Relaxed structures from a DFT study of an extra F atom in amorphous W2N

They can include metastable forms, forms that only their symmetry keeps from distorting, and reference structures, such as a clean host or a free molecule. Many lattices were held, and may come from another functional. Learned potentials proposed many of the starting structures, and made any amorphous part.

A cell of the glass after its guest was taken out (36 N and 72 W atoms), relaxed in r2SCAN:
108
Lattice="11.3429 0.0958 0.1849 0.0939 11.2047 -0.1757 0.1806 -0.1729 11.2109" pbc="T T T"
N 9.038 7.471 0.044
W 7.546 10.965 -0.001
W 10.511 6.108 0.322
W 5.356 9.282 0.26
W 11.127 0.281 0.4
W 7.562 6.054 0.446
W 10.288 2.995 0.507
W 0.777 8.774 0.496
W 1.763 2.003 0.614
W 2.075 6.317 0.691
W 4.906 6.44 0.658
W 3.53 3.956 0.771
N 10.418 9.721 1.016
W 4.824 1.157 1.342
W 7.603 2.097 1.422
N 7.206 9.329 1.37
N 3.99 10.465 1.541
N 8.679 0.38 1.753
W 0.915 4.314 1.919
W 8.893 8.257 1.851
W 3.333 8.462 1.976
N 1.517 7.803 2.128
N 9.289 2.86 2.322
W 5.823 4.22 2.331
W 9.059 4.974 2.276
W 2.102 11.125 2.27
W 11.225 6.902 2.768
W 6.395 8.041 2.831
W 10.401 10.591 2.8
W 7.535 10.693 2.898
W 11.278 2.2 3.016
W 3.07 2.651 3.032
W 3.307 5.49 3.011
N 5.339 6.233 3.283
N 10.18 8.5 3.355
N 1.156 5.626 3.631
N 0.72 10.154 3.552
W 4.656 10.233 3.585
W 5.679 1.713 3.762
N 1.709 1.365 3.892
W 8.227 3.044 4.124
N 6.246 3.598 4.339
N 8.638 5.104 4.253
N 9.057 10.791 4.309
W 8.946 7.178 4.395
N 6.205 -0.008 4.534
N 2.796 4.085 4.49
W 4.141 7.493 4.564
W 2.092 9.503 4.639
N 10.434 2.954 4.745
W 10.791 4.985 4.697
W 6.633 5.637 4.667
N 5.696 8.769 4.718
W 1.092 2.906 5.228
N 2.268 7.639 5.245
W 3.113 0.634 5.275
W 4.529 3.716 5.397
W 9.796 1.159 5.49
W 2.151 5.663 5.632
N 7.991 2.058 5.852
W 9.1 9.475 5.885
N 10.095 7.67 5.989
W 6.625 7.667 6.18
W 5.541 10.364 6.223
N 0.263 1.356 6.272
N 3.061 2.451 6.268
N 7.462 10.275 6.492
N 9.927 5.119 6.552
N 10.701 10.282 6.666
W 1.219 10.872 6.828
W 4.715 5.931 6.945
W 8.681 3.523 7.03
W 4.795 1.65 7.13
W 2.778 8.109 7.215
N 1.178 6.64 7.309
W 0.237 4.685 7.398
W 8.849 6.72 7.419
W 11.305 8.384 7.382
W 7.677 0.925 7.525
W 2.957 3.707 7.811
W 10.561 2.141 8.034
N 7.769 5.047 8.127
W 3.504 10.946 8.061
W 6.22 3.579 8.308
W 7.692 9.351 8.286
N 1.002 3.072 8.387
N 4.195 7.056 8.602
W 5.108 8.928 8.661
W 10.098 10.79 8.651
W 6.535 6.391 9.037
W 1.388 1.243 9.35
W 1.136 6.706 9.347
W 1.327 9.558 9.268
W 5.898 0.596 9.535
W 9.848 7.956 9.477
W 4.026 5.196 9.689
W 3.855 2.216 9.815
W 8.785 4.507 9.79
N 6.449 9.869 9.82
W 8.333 1.89 9.916
N 8.977 9.682 9.941
N 10.379 1.318 10.075
W 1.381 4.106 10.182
N 10.697 4.251 10.349
W 3.303 7.914 10.261
N 6.482 7.334 10.846
W 3.119 10.66 10.849
W 6.189 3.629 10.874

A cell of the glass after its guest was taken out (36 N and 72 W atoms), relaxed in r2SCAN:
108
Lattice="11.3429 0.0958 0.1849 0.0939 11.2047 -0.1757 0.1806 -0.1729 11.2109" pbc="T T T"
N 9.096 7.502 0.132
W 5.413 9.273 0.171
W 10.59 6.125 0.315
W 7.651 6.064 0.421
W 11.082 0.302 0.518
W 10.366 3.039 0.513
W 0.83 8.809 0.528
W 1.811 2.002 0.625
W 2.179 6.347 0.67
W 3.635 3.962 0.871
W 5.023 6.478 0.902
N 10.442 9.635 1.089
W 4.807 1.173 1.355
W 7.648 2.047 1.431
N 7.236 9.388 1.363
N 4.058 10.466 1.526
N 8.855 0.399 1.589
W 1.014 4.342 1.897
W 8.872 8.269 1.924
W 3.356 8.518 1.978
N 1.565 7.779 2.104
N 9.355 2.888 2.307
W 6.215 4.215 2.317
W 9.274 5.018 2.283
W 2.132 11.116 2.284
W 10.452 10.628 2.799
W 7.566 10.817 2.806
W 11.26 6.921 2.879
W 6.415 8.228 2.936
N 5.273 6.437 3.019
W 11.364 2.232 3.054
W 3.073 2.6 3.067
W 3.405 5.469 3.173
N 10.075 8.439 3.522
N 0.73 10.138 3.533
N 1.28 5.631 3.591
W 4.661 10.309 3.637
N 7.853 5.141 3.701
W 5.663 1.702 3.767
N 1.713 1.337 3.927
W 8.182 3.111 4.064
N 9.078 10.952 4.225
N 6.196 3.536 4.364
W 8.842 6.893 4.351
N 6.265 0.02 4.521
N 2.789 4.044 4.555
W 6.133 5.633 4.634
W 4.075 7.58 4.637
N 10.388 2.952 4.733
W 10.933 4.912 4.656
W 2.066 9.529 4.689
N 5.608 8.889 4.809
W 1.096 2.842 5.318
N 2.183 7.65 5.25
W 3.112 0.597 5.352
W 9.002 9.309 5.41
W 9.839 1.191 5.502
W 4.472 3.677 5.483
W 2.084 5.675 5.684
N 8.063 2.059 5.791
N 9.976 7.552 5.882
W 6.637 7.707 6.112
N 0.26 1.309 6.325
W 5.755 10.556 6.292
N 2.976 2.433 6.368
N 9.861 5.106 6.363
N 7.774 10.438 6.484
N 10.427 10.3 6.739
W 1.073 10.801 6.897
W 8.688 3.534 6.99
W 4.549 6.047 7.034
N 0.98 6.685 7.249
W 2.52 8.137 7.237
W 4.687 1.65 7.262
W 8.795 6.624 7.326
W 11.015 8.409 7.3
W 7.562 1.085 7.543
W 11.473 4.804 7.565
W 2.912 3.758 7.881
W 10.543 2.185 8.048
N 7.75 4.962 8.08
W 3.44 10.717 8.057
W 7.761 9.354 8.159
N 0.986 3.097 8.395
W 6.216 3.541 8.372
W 5.168 8.775 8.41
W 10.054 10.828 8.839
N 4.638 6.873 8.914
W 6.647 6.377 9.013
W 1.151 6.841 9.314
W 1.153 9.576 9.312
W 1.341 1.2 9.426
W 9.759 7.788 9.442
W 5.887 0.439 9.559
W 8.901 4.546 9.73
N 6.473 9.713 9.697
W 3.883 2.173 9.845
W 4.094 5.15 9.789
W 8.363 1.913 9.931
N 8.959 9.533 9.919
N 10.44 1.413 10.104
W 1.448 4.122 10.186
W 3.366 7.947 10.209
N 10.786 4.3 10.334
W 3.119 10.643 10.846
W 6.247 3.579 10.904
N 6.521 7.294 10.853
W 7.857 10.717 11.097

A cell of the glass after its guest was taken out (36 N and 72 W atoms), relaxed in r2SCAN:
108
Lattice="11.3429 0.0958 0.1849 0.0939 11.2047 -0.1757 0.1806 -0.1729 11.2109" pbc="T T T"
N 9.03 7.527 0.152
W 5.364 9.295 0.154
W 10.494 6.127 0.344
W 7.59 6.07 0.403
W 11.055 0.314 0.494
W 10.27 3.053 0.485
W 0.784 8.81 0.504
W 1.763 2.034 0.64
W 2.115 6.358 0.663
W 3.592 3.953 0.81
W 4.967 6.5 0.852
N 10.401 9.657 1.092
N 7.202 9.417 1.294
W 4.887 1.189 1.404
W 7.638 2.151 1.371
N 4.018 10.497 1.513
N 8.771 0.441 1.551
W 0.939 4.377 1.898
W 3.318 8.53 1.946
W 8.79 8.316 1.952
N 1.513 7.824 2.142
N 9.306 2.899 2.335
W 9.068 5.01 2.265
W 2.102 11.165 2.29
W 5.843 4.309 2.373
W 11.2 6.962 2.824
W 6.325 8.12 2.766
W 10.428 10.656 2.786
W 7.523 10.834 2.757
W 11.316 2.241 2.99
N 5.283 6.262 2.959
W 3.097 2.663 3.053
W 3.29 5.497 3.074
N 10.028 8.523 3.54
N 0.695 10.198 3.546
W 4.667 10.327 3.541
N 1.152 5.668 3.614
W 5.744 1.815 3.848
N 1.74 1.388 3.915
W 8.238 3.043 4.159
N 9.04 10.986 4.207
N 8.594 5.036 4.274
N 6.301 3.8 4.426
W 8.829 6.978 4.405
N 6.24 0.026 4.477
N 2.756 4.079 4.512
W 4.199 7.431 4.603
N 5.656 8.801 4.637
W 2.068 9.479 4.603
N 10.451 2.969 4.709
W 10.823 4.971 4.696
N 2.351 7.653 5.235
W 3.077 0.529 5.324
W 1.108 2.9 5.262
W 4.486 3.693 5.429
W 9.846 1.221 5.483
W 9.207 9.393 5.452
W 2.204 5.655 5.7
N 7.937 1.92 5.807
W 6.843 5.105 5.906
N 10.114 7.52 5.892
W 6.711 7.844 6.089
W 5.66 10.512 6.228
N 0.306 1.326 6.289
N 3.016 2.423 6.283
N 7.611 9.987 6.306
N 9.934 5.012 6.502
N 10.538 10.265 6.731
W 1.125 10.821 6.882
W 8.685 3.372 7.04
W 4.641 6.099 6.996
W 4.689 1.612 7.168
W 2.553 8.189 7.232
N 1.086 6.66 7.267
W 11.129 8.376 7.337
W 7.625 0.835 7.442
W 0.206 4.687 7.4
W 8.889 6.649 7.369
W 2.938 3.716 7.851
N 7.738 5.016 7.94
W 10.601 2.097 8.047
W 3.446 10.79 8.092
W 6.107 3.678 8.186
W 7.728 9.288 8.206
N 0.997 3.074 8.422
W 5.137 8.797 8.426
W 10.053 10.803 8.794
N 4.627 6.884 8.901
W 6.643 6.423 9.016
W 1.146 6.791 9.327
W 1.173 9.571 9.3
W 1.309 1.2 9.417
W 5.939 0.575 9.48
W 9.792 7.836 9.507
W 8.847 4.556 9.664
W 4.065 5.128 9.709
N 6.427 9.811 9.678
W 8.313 1.941 9.808
W 3.847 2.13 9.828
N 8.943 9.575 9.948
N 10.387 1.37 10.13
W 1.398 4.132 10.2
W 3.341 7.948 10.203
N 10.723 4.323 10.33
N 6.475 7.331 10.831
W 6.183 3.609 10.886
W 3.055 10.658 10.885
W 7.767 10.784 11.086

A cell of the glass after its guest was taken out (36 N and 72 W atoms), relaxed in r2SCAN:
108
Lattice="11.3429 0.0958 0.1849 0.0939 11.2047 -0.1757 0.1806 -0.1729 11.2109" pbc="T T T"
W 5.334 9.247 0.147
N 9.1 7.569 0.163
W 10.549 6.128 0.317
W 11.142 0.359 0.44
W 7.653 6.146 0.45
W 10.356 3.02 0.536
W 0.784 8.841 0.516
W 1.773 2.035 0.603
W 2.134 6.35 0.646
W 3.621 3.976 0.818
W 4.657 1.238 0.918
W 4.996 6.516 0.883
N 10.408 9.818 1.079
N 7.232 9.442 1.327
W 7.616 2.298 1.463
N 4.109 10.469 1.55
N 6.374 0.785 1.854
W 0.975 4.344 1.864
W 8.892 8.384 1.947
W 3.346 8.504 1.948
N 1.547 7.806 2.086
W 2.15 11.113 2.249
N 9.363 2.924 2.334
W 9.232 5.044 2.309
W 6.168 4.481 2.616
W 11.258 6.94 2.844
W 6.42 8.17 2.81
W 7.592 10.765 2.846
N 5.265 6.359 2.929
W 10.561 10.622 2.873
W 11.351 2.187 3.023
W 3.124 2.58 3.031
W 3.342 5.451 3.061
N 10.129 8.478 3.534
W 5.638 1.726 3.626
N 1.249 5.644 3.589
N 0.829 10.112 3.572
W 4.643 10.154 3.67
N 7.814 5.202 3.788
N 1.789 1.324 3.912
W 8.225 3.116 4.115
N 9.122 10.961 4.226
W 8.904 6.907 4.351
N 6.218 0.025 4.472
N 6.217 3.428 4.457
N 2.777 4.015 4.477
W 10.938 4.924 4.632
W 4.219 7.396 4.611
N 10.433 2.968 4.716
N 5.719 8.749 4.727
W 2.167 9.452 4.696
W 3.133 0.543 5.34
W 1.13 2.839 5.272
N 2.365 7.589 5.263
W 9.056 9.32 5.426
W 9.898 1.209 5.488
W 4.463 3.656 5.465
W 6.795 5.143 5.523
W 2.199 5.612 5.684
N 8.094 2.027 5.787
N 10.03 7.531 5.888
W 6.695 7.679 6.14
N 0.308 1.311 6.31
N 3.017 2.398 6.309
W 5.817 10.531 6.26
N 9.967 5.072 6.412
N 7.827 10.485 6.466
N 10.5 10.261 6.74
W 8.65 3.602 6.929
W 1.124 10.79 6.874
W 4.609 6.024 7.017
W 4.726 1.592 7.208
N 1.027 6.653 7.238
W 8.84 6.567 7.33
W 2.555 8.089 7.272
W 11.043 8.379 7.309
W 0.215 4.701 7.367
W 7.719 1.066 7.551
W 2.933 3.688 7.862
W 10.55 2.139 8.03
W 3.47 10.651 8.005
W 7.783 9.36 8.14
W 6.17 3.64 8.243
N 7.825 4.955 8.215
N 0.991 3.077 8.38
W 5.226 8.782 8.399
W 10.095 10.81 8.81
N 4.589 6.905 8.873
W 6.651 6.397 9.024
W 1.371 1.24 9.32
W 1.132 6.82 9.321
W 1.177 9.556 9.289
W 5.917 0.454 9.459
W 9.777 7.807 9.478
W 4.087 5.151 9.737
N 6.492 9.759 9.72
W 3.894 2.21 9.803
W 8.845 4.499 9.836
N 8.939 9.57 9.924
N 10.468 1.428 10.059
W 8.361 1.815 10.096
W 1.418 4.124 10.175
W 3.373 7.97 10.223
N 10.756 4.278 10.358
N 6.513 7.32 10.836
W 3.105 10.679 10.794
W 6.242 3.705 10.974
W 7.818 10.723 11.096

A cell of the glass with one added F atom (1 F, 36 N and 72 W atoms), relaxed in r2SCAN:
109
Lattice="11.3429 0.0958 0.1849 0.0939 11.2047 -0.1757 0.1806 -0.1729 11.2109" pbc="T T T"
N 9.058 7.522 0.116
W 5.352 9.271 0.187
W 10.542 6.127 0.32
W 11.149 0.298 0.493
W 10.339 3.03 0.538
W 7.641 6.072 0.471
W 0.856 8.792 0.529
W 1.784 2.001 0.626
W 2.105 6.33 0.657
W 3.571 3.996 0.828
W 4.993 6.499 0.835
W 4.697 1.242 0.863
N 10.489 9.696 1.123
F 9.008 0.434 1.287
W 7.453 2.642 1.297
N 7.295 9.404 1.321
N 4.151 10.434 1.568
N 6.546 0.867 1.769
W 0.966 4.304 1.888
W 8.917 8.304 1.937
W 3.367 8.463 1.995
N 1.557 7.768 2.126
N 9.323 2.901 2.293
W 9.227 5.05 2.314
W 2.18 11.081 2.268
W 6.163 4.577 2.688
N 5.221 6.438 2.901
W 11.265 6.898 2.871
W 6.518 8.215 2.875
W 10.649 10.548 2.907
W 7.576 10.712 2.875
W 11.369 2.134 3.022
W 3.171 2.538 3.024
W 3.349 5.45 3.064
W 5.719 1.739 3.5
N 10.148 8.433 3.546
N 1.235 5.597 3.615
N 0.88 10.042 3.611
W 4.662 10.175 3.665
N 7.837 5.194 3.824
N 1.788 1.315 3.909
W 8.256 3.113 4.099
N 9.127 10.972 4.159
N 6.254 3.402 4.446
W 8.932 6.881 4.402
N 6.239 0.037 4.463
N 2.8 4.003 4.452
W 4.202 7.432 4.608
N 10.444 2.874 4.711
W 10.934 4.843 4.661
N 5.715 8.775 4.764
W 2.214 9.451 4.785
W 3.145 0.53 5.325
W 1.164 2.826 5.279
N 2.37 7.574 5.331
W 4.49 3.656 5.43
W 9.082 9.31 5.383
W 9.908 1.145 5.592
W 6.806 5.125 5.551
W 2.191 5.591 5.684
N 8.133 2.066 5.78
N 10.042 7.559 5.929
W 6.707 7.673 6.145
N 3.035 2.411 6.281
W 5.806 10.549 6.254
N 0.344 1.331 6.353
N 9.953 5.099 6.421
N 7.836 10.426 6.434
N 10.484 10.297 6.699
W 1.118 10.798 6.9
W 8.673 3.617 6.963
W 4.616 5.963 6.984
W 4.686 1.595 7.2
N 1.011 6.638 7.259
W 11.108 8.399 7.324
W 0.195 4.681 7.386
W 8.842 6.632 7.387
W 2.663 7.991 7.356
W 7.693 1.058 7.485
W 2.915 3.686 7.839
W 3.484 10.56 7.903
W 10.565 2.153 8.075
W 6.146 3.662 8.144
W 7.776 9.382 8.14
N 7.8 5.015 8.208
N 1.001 3.055 8.412
W 5.264 8.832 8.468
N 4.346 7.024 8.707
W 10.074 10.817 8.781
W 6.552 6.378 9.033
W 1.099 6.807 9.346
W 1.199 9.555 9.292
W 5.869 0.532 9.383
W 1.356 1.179 9.382
W 9.788 7.931 9.496
W 4.008 5.215 9.699
N 6.482 9.839 9.732
W 3.864 2.257 9.825
W 8.828 4.502 9.82
W 8.307 1.903 9.875
N 8.913 9.683 9.97
N 10.36 1.359 10.165
W 1.405 4.122 10.18
W 3.38 7.961 10.276
N 10.739 4.282 10.361
N 6.509 7.295 10.839
W 3.133 10.669 10.782
W 6.099 3.706 10.86
W 7.635 10.894 11.085

A cell of the glass after its guest was taken out (36 N and 72 W atoms), relaxed in r2SCAN:
108
Lattice="11.3429 0.0958 0.1849 0.0939 11.2047 -0.1757 0.1806 -0.1729 11.2109" pbc="T T T"
N 9.061 7.522 0.122
W 5.347 9.258 0.192
W 10.541 6.125 0.326
W 11.176 0.343 0.427
W 10.331 2.995 0.539
W 7.644 6.072 0.478
W 0.792 8.832 0.524
W 1.796 2.019 0.613
W 2.097 6.349 0.666
W 3.589 3.997 0.822
W 4.984 6.507 0.846
W 4.725 1.229 0.851
N 10.415 9.812 1.068
W 7.519 2.545 1.317
N 7.269 9.41 1.326
N 4.14 10.452 1.567
N 6.537 0.842 1.788
W 0.967 4.313 1.88
W 8.916 8.341 1.926
W 3.345 8.492 1.979
N 1.533 7.803 2.105
N 9.325 2.927 2.309
W 9.224 5.041 2.323
W 2.161 11.099 2.26
W 6.149 4.55 2.701
N 5.235 6.418 2.91
W 11.252 6.919 2.862
W 6.486 8.208 2.863
W 10.568 10.604 2.866
W 7.601 10.72 2.874
W 11.338 2.132 2.995
W 3.169 2.551 3.014
W 3.345 5.459 3.06
W 5.708 1.717 3.518
N 10.137 8.451 3.537
N 1.241 5.62 3.605
N 0.839 10.097 3.582
W 4.66 10.176 3.676
N 7.827 5.193 3.818
N 1.789 1.329 3.902
W 8.248 3.099 4.115
N 9.123 10.931 4.223
W 8.91 6.894 4.382
N 6.235 0.062 4.489
N 6.253 3.383 4.457
N 2.8 4.008 4.451
W 4.199 7.435 4.605
N 10.457 2.909 4.7
W 10.942 4.879 4.657
W 2.17 9.453 4.737
N 5.715 8.773 4.761
W 3.137 0.534 5.324
W 1.162 2.836 5.266
N 2.364 7.587 5.316
W 4.487 3.64 5.436
W 9.053 9.3 5.427
W 9.909 1.165 5.527
W 6.802 5.115 5.546
W 2.194 5.601 5.678
N 8.126 2.038 5.795
N 10.029 7.544 5.916
W 6.691 7.666 6.154
N 0.34 1.313 6.311
N 3.029 2.403 6.292
W 5.807 10.526 6.267
N 9.948 5.093 6.417
N 7.827 10.451 6.472
N 10.494 10.278 6.719
W 1.124 10.788 6.879
W 8.669 3.603 6.96
W 4.617 5.97 6.993
W 4.685 1.587 7.23
N 1.023 6.639 7.25
W 2.655 8.008 7.346
W 11.095 8.387 7.312
W 0.196 4.697 7.371
W 8.835 6.611 7.379
W 7.7 1.058 7.527
W 2.924 3.688 7.841
W 3.484 10.562 7.929
W 10.584 2.15 8.023
W 6.158 3.64 8.18
N 7.807 4.992 8.219
W 7.779 9.365 8.158
N 1.001 3.081 8.393
W 5.263 8.814 8.473
N 4.342 7.014 8.728
W 10.086 10.811 8.783
W 6.558 6.363 9.043
W 1.386 1.226 9.336
W 1.105 6.803 9.342
W 1.203 9.552 9.284
W 5.893 0.479 9.441
W 9.8 7.891 9.486
W 4.018 5.208 9.714
W 3.881 2.26 9.823
W 8.828 4.485 9.839
N 6.514 9.799 9.76
W 8.367 1.842 9.98
N 8.947 9.639 9.965
N 10.461 1.409 10.051
W 1.397 4.134 10.179
W 3.357 7.972 10.277
N 10.736 4.268 10.371
N 6.509 7.29 10.844
W 3.132 10.677 10.785
W 6.136 3.699 10.891
W 7.738 10.824 11.137
